Relaxed surfaces of WHf11Sc12N24 (P-3m1)

Miller indices refer to the conventional cell with roughly a = 6.4 Å, c = 15.6 Å. A slab's termination, or an adsorbate's site, needn't be the most stable one. Unless it was free, the lattice is the bulk crystal's, which may come from another functional.

A (01-12) slab (22 Hf, 48 N, 24 Sc and 2 W atoms), relaxed in RPBE with the first 48 atoms held:
96
Lattice="6.4253 0 0 0 19.2978 0 0 0 21.8727" pbc="T T F"
N 1.605 1.626 9.801
N 4.821 1.626 9.801
Hf 0 3.221 9.813
Hf 3.213 3.208 9.82
N 1.607 4.806 9.827
N 4.818 4.806 9.827
Sc 0 6.44 9.809
Sc 3.213 6.44 9.809
N 1.607 8.074 9.791
N 4.818 8.074 9.791
Hf 0 9.659 9.805
Hf 3.213 9.672 9.798
N 1.605 11.254 9.817
N 4.821 11.254 9.817
Sc 0 12.889 9.797
Sc 3.213 12.924 9.808
N 1.595 14.494 9.792
N 4.83 14.494 9.792
Hf 0 16.089 9.809
W 3.213 16.089 9.809
N 1.595 17.683 9.826
N 4.83 17.683 9.826
Sc 0 19.289 9.821
Sc 3.213 19.254 9.81
Sc 1.631 14.503 12.046
Sc 4.794 14.503 12.046
Sc 1.582 1.585 12.118
Sc 4.844 1.585 12.118
N 0 3.225 12.079
N 3.213 3.232 12.076
Hf 1.605 4.824 12.084
Hf 4.821 4.824 12.084
N 0 6.411 12.101
N 3.213 6.413 12.099
Sc 1.606 8.044 12.082
Sc 4.819 8.044 12.082
N 0 9.676 12.065
N 3.213 9.678 12.063
Hf 1.608 11.265 12.08
Hf 4.817 11.265 12.08
N 0 12.857 12.088
N 3.213 12.864 12.085
N 0 16.116 12.061
N 3.213 16.11 12.08
Hf 1.606 17.693 12.082
Hf 4.819 17.693 12.082
N 0 19.277 12.084
N 3.213 19.271 12.104
N 3.213 0.044 7.531
N 0 0.052 7.545
N 0 3.178 7.518
N 3.213 3.169 7.538
N 0 6.489 7.505
N 3.213 6.485 7.502
N 0 9.628 7.519
N 3.213 9.623 7.518
N 0 12.938 7.509
N 3.213 12.931 7.519
N 3.213 16.082 7.461
Sc 1.603 4.835 7.628
Sc 4.822 4.835 7.628
Sc 1.604 11.292 7.621
Sc 4.821 11.292 7.621
N 0 16.063 7.562
Hf 1.606 1.599 7.66
Hf 4.819 1.599 7.66
Hf 1.607 8.039 7.651
Hf 4.818 8.039 7.651
Hf 1.632 14.506 7.671
Hf 4.793 14.506 7.671
Sc 1.642 17.675 7.65
Sc 4.783 17.675 7.65
W 0 -0.001 14.116
Hf 0 6.431 14.241
Hf 3.213 6.444 14.242
Hf 0 12.908 14.225
Hf 3.213 12.887 14.23
Hf 3.213 0.006 14.261
Sc 0 3.119 14.286
Sc 3.213 3.174 14.276
Sc 0 9.65 14.264
Sc 3.213 9.653 14.263
Sc 3.213 16.108 14.265
Sc 0 16.155 14.281
N 1.589 1.54 14.406
N 4.836 1.54 14.406
N 1.614 4.859 14.368
N 4.812 4.859 14.368
N 1.606 7.996 14.384
N 4.819 7.996 14.384
N 1.606 11.316 14.366
N 4.819 11.316 14.366
N 1.61 14.447 14.365
N 4.815 14.447 14.365
N 1.598 17.732 14.377
N 4.827 17.732 14.377

A (01-12) slab (22 Hf, 48 N, 24 Sc and 2 W atoms), relaxed in RPBE with the first 48 atoms held:
96
Lattice="6.4253 0 0 0 19.2978 0 0 0 21.8727" pbc="T T F"
N 1.589 1.54 6.217
N 4.836 1.54 6.217
N 1.606 7.996 6.238
N 4.819 7.996 6.238
N 1.598 17.732 6.246
N 4.827 17.732 6.246
Sc 0 3.119 6.336
Sc 3.213 3.174 6.347
N 1.614 4.859 6.255
N 4.812 4.859 6.255
N 1.606 11.316 6.256
N 4.819 11.316 6.256
N 1.61 14.447 6.258
N 4.815 14.447 6.258
Sc 0 16.155 6.342
Hf 3.213 0.006 6.361
Hf 0 6.431 6.381
Hf 3.213 6.444 6.381
Sc 0 9.65 6.359
Sc 3.213 9.653 6.36
Hf 0 12.908 6.398
Hf 3.213 12.887 6.393
Sc 3.213 16.108 6.358
W 0 -0.001 6.507
Sc 1.582 1.585 8.505
Sc 4.844 1.585 8.505
N 0 3.225 8.544
N 3.213 3.232 8.547
Hf 1.605 4.824 8.539
Hf 4.821 4.824 8.539
N 0 6.411 8.522
N 3.213 6.413 8.524
Sc 1.606 8.044 8.541
Sc 4.819 8.044 8.541
Hf 1.608 11.265 8.543
Hf 4.817 11.265 8.543
N 0 12.857 8.535
N 3.213 12.864 8.537
N 3.213 16.11 8.543
Hf 1.606 17.693 8.541
Hf 4.819 17.693 8.541
N 0 19.277 8.539
N 3.213 19.271 8.519
N 0 9.676 8.557
N 3.213 9.678 8.559
Sc 1.631 14.503 8.577
Sc 4.794 14.503 8.577
N 0 16.116 8.562
Sc 0 19.285 10.723
Hf 3.213 3.247 10.763
Hf 0 3.259 10.772
N 1.609 4.82 10.845
N 4.816 4.82 10.845
Sc 0 6.41 10.78
Sc 3.213 6.417 10.782
Hf 0 9.687 10.778
Hf 3.213 9.702 10.778
Sc 0 12.858 10.786
Sc 3.213 12.887 10.781
N 1.593 14.491 10.849
N 4.832 14.491 10.849
Hf 0 16.117 10.78
W 3.213 16.097 10.822
N 1.596 17.691 10.832
N 4.829 17.691 10.832
Sc 3.213 19.227 10.774
N 1.611 1.624 10.879
N 4.815 1.624 10.879
N 1.607 8.067 10.887
N 4.819 8.067 10.887
N 1.604 11.272 10.856
N 4.821 11.272 10.856
Hf 1.628 14.505 12.945
Hf 4.797 14.505 12.945
Hf 1.604 1.598 12.968
Hf 4.821 1.598 12.968
Sc 1.605 4.84 13.015
Sc 4.82 4.84 13.015
Hf 1.607 8.044 12.982
Hf 4.818 8.044 12.982
Sc 1.605 11.298 13.018
Sc 4.821 11.298 13.018
N 0 16.064 13.044
Sc 1.636 17.68 12.98
Sc 4.79 17.68 12.98
N 3.213 0.05 13.081
N 0 0.058 13.086
N 0 3.184 13.093
N 3.213 3.176 13.083
N 0 6.493 13.122
N 3.213 6.489 13.123
N 0 9.63 13.097
N 3.213 9.626 13.098
N 0 12.938 13.115
N 3.213 12.931 13.099
N 3.213 16.082 13.157

A (01-12) slab with H added as an adsorbate (1 H, 22 Hf, 48 N, 24 Sc and 2 W atoms), relaxed in RPBE with the first 48 atoms held:
97
Lattice="6.4253 0 0 0 19.2978 0 0 0 21.8727" pbc="T T F"
N 3.213 16.082 6.211
N 3.213 0.044 6.281
N 0 0.052 6.295
N 0 3.178 6.268
N 3.213 3.169 6.288
N 0 6.489 6.255
N 3.213 6.485 6.252
N 0 9.628 6.269
N 3.213 9.623 6.268
N 0 12.938 6.259
N 3.213 12.931 6.269
N 0 16.063 6.312
Hf 1.606 1.599 6.41
Hf 4.819 1.599 6.41
Sc 1.603 4.835 6.378
Sc 4.822 4.835 6.378
Hf 1.607 8.039 6.401
Hf 4.818 8.039 6.401
Sc 1.604 11.292 6.371
Sc 4.821 11.292 6.371
Hf 1.632 14.506 6.421
Hf 4.793 14.506 6.421
Sc 1.642 17.675 6.4
Sc 4.783 17.675 6.4
N 1.607 8.074 8.541
N 4.818 8.074 8.541
Hf 3.213 9.672 8.548
Sc 0 12.889 8.547
N 1.595 14.494 8.542
N 4.83 14.494 8.542
N 1.605 1.626 8.551
N 4.821 1.626 8.551
Hf 0 3.221 8.563
Hf 3.213 3.208 8.57
N 1.607 4.806 8.577
N 4.818 4.806 8.577
Sc 0 6.44 8.559
Sc 3.213 6.44 8.559
Hf 0 9.659 8.555
N 1.605 11.254 8.567
N 4.821 11.254 8.567
Sc 3.213 12.924 8.558
Hf 0 16.089 8.559
W 3.213 16.089 8.559
N 1.595 17.683 8.576
N 4.83 17.683 8.576
Sc 0 19.289 8.571
Sc 3.213 19.254 8.56
N 0 19.289 10.726
Sc 1.566 1.58 10.85
Sc 4.86 1.58 10.85
Hf 1.598 4.786 10.803
Hf 4.827 4.786 10.803
Sc 1.607 8.073 10.802
Sc 4.819 8.073 10.802
Hf 1.607 11.241 10.796
Hf 4.818 11.241 10.796
Sc 1.629 14.535 10.762
Sc 4.796 14.535 10.762
Hf 1.577 17.718 10.835
Hf 4.848 17.718 10.835
N 0 3.209 10.883
N 3.213 3.213 10.861
N 0 6.416 10.911
N 3.213 6.412 10.908
N 0 9.663 10.869
N 3.213 9.66 10.865
N 0 12.884 10.9
N 3.213 12.881 10.888
N 0 16.118 10.86
N 3.213 16.128 10.865
N 3.213 19.28 10.915
Hf 3.213 0.007 13.049
Sc 3.213 3.147 13.032
Hf 0 6.428 13.007
Hf 3.213 6.432 13.003
Sc 0 9.651 13.035
Sc 3.213 9.652 13.034
Hf 0 12.917 12.989
Hf 3.213 12.9 12.989
Sc 3.213 16.125 13.02
W 0 19.29 13.002
N 1.602 1.555 13.12
N 4.823 1.555 13.12
Sc 0 3.111 13.068
N 1.611 4.86 13.109
N 4.815 4.86 13.109
N 1.606 7.994 13.135
N 4.819 7.994 13.135
N 1.607 11.314 13.105
N 4.818 11.314 13.105
N 1.609 14.444 13.118
N 4.816 14.444 13.118
Sc 0 16.163 13.063
N 1.612 17.722 13.101
N 4.814 17.722 13.101
H 0 19.256 14.765

A (01-12) slab with H added as an adsorbate (1 H, 22 Hf, 48 N, 24 Sc and 2 W atoms), relaxed in RPBE with the first 48 atoms held:
97
Lattice="6.4253 0 0 0 19.2978 0 0 0 21.8727" pbc="T T F"
N 3.213 16.082 6.211
N 3.213 0.044 6.281
N 0 0.052 6.295
N 0 3.178 6.268
N 3.213 3.169 6.288
N 0 6.489 6.255
N 3.213 6.485 6.252
N 0 9.628 6.269
N 3.213 9.623 6.268
N 0 12.938 6.259
N 3.213 12.931 6.269
N 0 16.063 6.312
Hf 1.606 1.599 6.41
Hf 4.819 1.599 6.41
Sc 1.603 4.835 6.378
Sc 4.822 4.835 6.378
Hf 1.607 8.039 6.401
Hf 4.818 8.039 6.401
Sc 1.604 11.292 6.371
Sc 4.821 11.292 6.371
Hf 1.632 14.506 6.421
Hf 4.793 14.506 6.421
Sc 1.642 17.675 6.4
Sc 4.783 17.675 6.4
N 1.607 8.074 8.541
N 4.818 8.074 8.541
Hf 3.213 9.672 8.548
Sc 0 12.889 8.547
N 1.595 14.494 8.542
N 4.83 14.494 8.542
N 1.605 1.626 8.551
N 4.821 1.626 8.551
Hf 0 3.221 8.563
Hf 3.213 3.208 8.57
N 1.607 4.806 8.577
N 4.818 4.806 8.577
Sc 0 6.44 8.559
Sc 3.213 6.44 8.559
Hf 0 9.659 8.555
N 1.605 11.254 8.567
N 4.821 11.254 8.567
Sc 3.213 12.924 8.558
Hf 0 16.089 8.559
W 3.213 16.089 8.559
N 1.595 17.683 8.576
N 4.83 17.683 8.576
Sc 0 19.289 8.571
Sc 3.213 19.254 8.56
N 0 -0.001 10.737
Sc 1.576 1.602 10.833
Sc 4.849 1.602 10.833
Hf 1.575 4.824 10.822
Hf 4.851 4.824 10.822
Sc 1.582 8.043 10.823
Sc 4.843 8.043 10.823
Hf 1.607 11.235 10.796
Hf 4.818 11.235 10.796
Sc 1.629 14.527 10.761
Sc 4.797 14.527 10.761
Hf 1.586 17.699 10.817
Hf 4.839 17.699 10.817
N 0 3.223 10.879
N 3.213 3.224 10.853
N 0 6.406 10.865
N 3.213 6.415 10.916
N 0 9.658 10.873
N 3.213 9.658 10.861
N 0 12.879 10.898
N 3.213 12.875 10.887
N 0 16.105 10.851
N 3.213 16.118 10.868
N 3.213 19.28 10.891
W 0 19.276 12.813
Hf 3.213 0.014 13.008
Sc 3.213 3.181 13.023
Hf 3.213 6.44 13.021
Sc 0 9.645 13.046
Sc 3.213 9.64 13.028
Hf 0 12.911 12.988
Hf 3.213 12.89 12.988
Sc 3.213 16.114 13.02
Sc 0 16.155 13.039
N 1.588 1.536 13.123
N 4.837 1.536 13.123
Sc 0 3.112 13.057
N 1.627 4.844 13.084
N 4.799 4.844 13.084
N 1.614 7.999 13.116
N 4.811 7.999 13.116
N 1.607 11.314 13.101
N 4.818 11.314 13.101
N 1.611 14.447 13.116
N 4.814 14.447 13.116
N 1.595 17.74 13.117
N 4.831 17.74 13.117
Hf 0 6.426 13.289
H 0 6.372 15.209

A (01-12) slab with N added as an adsorbate (22 Hf, 49 N, 24 Sc and 2 W atoms), relaxed in RPBE with the first 48 atoms held:
97
Lattice="6.4253 0 0 0 19.2978 0 0 0 21.8727" pbc="T T F"
N 3.213 16.082 6.211
N 3.213 0.044 6.281
N 0 0.052 6.295
N 0 3.178 6.268
N 3.213 3.169 6.288
N 0 6.489 6.255
N 3.213 6.485 6.252
N 0 9.628 6.269
N 3.213 9.623 6.268
N 0 12.938 6.259
N 3.213 12.931 6.269
N 0 16.063 6.312
Hf 1.606 1.599 6.41
Hf 4.819 1.599 6.41
Sc 1.603 4.835 6.378
Sc 4.822 4.835 6.378
Hf 1.607 8.039 6.401
Hf 4.818 8.039 6.401
Sc 1.604 11.292 6.371
Sc 4.821 11.292 6.371
Hf 1.632 14.506 6.421
Hf 4.793 14.506 6.421
Sc 1.642 17.675 6.4
Sc 4.783 17.675 6.4
N 1.607 8.074 8.541
N 4.818 8.074 8.541
Hf 3.213 9.672 8.548
Sc 0 12.889 8.547
N 1.595 14.494 8.542
N 4.83 14.494 8.542
N 1.605 1.626 8.551
N 4.821 1.626 8.551
Hf 0 3.221 8.563
Hf 3.213 3.208 8.57
N 1.607 4.806 8.577
N 4.818 4.806 8.577
Sc 0 6.44 8.559
Sc 3.213 6.44 8.559
Hf 0 9.659 8.555
N 1.605 11.254 8.567
N 4.821 11.254 8.567
Sc 3.213 12.924 8.558
Hf 0 16.089 8.559
W 3.213 16.089 8.559
N 1.595 17.683 8.576
N 4.83 17.683 8.576
Sc 0 19.289 8.571
Sc 3.213 19.254 8.56
Sc 1.577 1.586 10.831
Sc 4.848 1.586 10.831
Hf 1.606 4.774 10.806
Hf 4.819 4.774 10.806
Sc 1.607 8.072 10.803
Sc 4.818 8.072 10.803
Hf 1.607 11.241 10.793
Hf 4.818 11.241 10.793
Sc 1.628 14.531 10.768
Sc 4.797 14.531 10.768
Hf 1.593 17.701 10.8
Hf 4.833 17.701 10.8
N 0 19.252 10.763
N 0 3.198 10.889
N 3.213 3.202 10.883
N 0 6.411 10.91
N 3.213 6.412 10.909
N 0 9.662 10.873
N 3.213 9.658 10.867
N 0 12.885 10.899
N 3.213 12.876 10.891
N 0 16.116 10.864
N 3.213 16.119 10.887
N 3.213 19.277 10.922
Hf 0 6.423 13.006
Hf 3.213 6.433 13.003
Sc 0 9.65 13.035
Sc 3.213 9.65 13.035
Hf 0 12.913 12.99
Hf 3.213 12.892 12.99
Sc 3.213 16.097 13.034
Hf 3.213 0.012 13.051
N 1.6 1.548 13.111
N 4.825 1.548 13.111
Sc 0 3.111 13.078
Sc 3.213 3.167 13.05
N 1.61 4.855 13.112
N 4.815 4.855 13.112
N 1.606 7.992 13.132
N 4.819 7.992 13.132
N 1.607 11.314 13.106
N 4.819 11.314 13.106
N 1.611 14.45 13.118
N 4.814 14.45 13.118
Sc 0 16.156 13.059
N 1.594 17.738 13.069
N 4.831 17.738 13.069
W 0 19.291 13.532
N 0 19.271 15.234

A (01-12) slab (22 Hf, 48 N, 24 Sc and 2 W atoms), relaxed in RPBE with the first 48 atoms held:
96
Lattice="6.4253 0 0 0 19.2978 0 0 0 21.8727" pbc="T T F"
N 3.213 16.082 6.211
N 3.213 0.044 6.281
N 0 0.052 6.295
N 0 3.178 6.268
N 3.213 3.169 6.288
N 0 6.489 6.255
N 3.213 6.485 6.252
N 0 9.628 6.269
N 3.213 9.623 6.268
N 0 12.938 6.259
N 3.213 12.931 6.269
N 0 16.063 6.312
Hf 1.606 1.599 6.41
Hf 4.819 1.599 6.41
Sc 1.603 4.835 6.378
Sc 4.822 4.835 6.378
Hf 1.607 8.039 6.401
Hf 4.818 8.039 6.401
Sc 1.604 11.292 6.371
Sc 4.821 11.292 6.371
Hf 1.632 14.506 6.421
Hf 4.793 14.506 6.421
Sc 1.642 17.675 6.4
Sc 4.783 17.675 6.4
N 1.607 8.074 8.541
N 4.818 8.074 8.541
Hf 3.213 9.672 8.548
Sc 0 12.889 8.547
N 1.595 14.494 8.542
N 4.83 14.494 8.542
N 1.605 1.626 8.551
N 4.821 1.626 8.551
Hf 0 3.221 8.563
Hf 3.213 3.208 8.57
N 1.607 4.806 8.577
N 4.818 4.806 8.577
Sc 0 6.44 8.559
Sc 3.213 6.44 8.559
Hf 0 9.659 8.555
N 1.605 11.254 8.567
N 4.821 11.254 8.567
Sc 3.213 12.924 8.558
Hf 0 16.089 8.559
W 3.213 16.089 8.559
N 1.595 17.683 8.576
N 4.83 17.683 8.576
Sc 0 19.289 8.571
Sc 3.213 19.254 8.56
N 0 -0.002 10.734
Sc 1.575 1.595 10.834
Sc 4.85 1.595 10.834
Hf 1.598 4.789 10.799
Hf 4.827 4.789 10.799
Sc 1.607 8.073 10.802
Sc 4.819 8.073 10.802
Hf 1.607 11.239 10.795
Hf 4.818 11.239 10.795
Sc 1.629 14.529 10.759
Sc 4.796 14.529 10.759
Hf 1.584 17.702 10.82
Hf 4.842 17.702 10.82
N 0 3.213 10.874
N 3.213 3.214 10.864
N 0 6.418 10.91
N 3.213 6.413 10.906
N 0 9.662 10.869
N 3.213 9.658 10.864
N 0 12.881 10.898
N 3.213 12.877 10.887
N 0 16.103 10.85
N 3.213 16.12 10.868
N 3.213 19.276 10.89
W 0 19.27 12.814
Hf 3.213 0.007 13.008
Sc 0 3.103 13.046
Sc 3.213 3.167 13.031
Hf 0 6.425 13.005
Hf 3.213 6.436 13.002
Sc 0 9.649 13.035
Sc 3.213 9.651 13.034
Hf 0 12.914 12.988
Hf 3.213 12.894 12.988
Sc 3.213 16.117 13.021
Sc 0 16.158 13.039
N 1.593 1.537 13.13
N 4.833 1.537 13.13
N 1.614 4.853 13.113
N 4.811 4.853 13.113
N 1.606 7.992 13.138
N 4.819 7.992 13.138
N 1.608 11.313 13.108
N 4.818 11.313 13.108
N 1.611 14.444 13.121
N 4.814 14.444 13.121
N 1.598 17.734 13.123
N 4.828 17.734 13.123
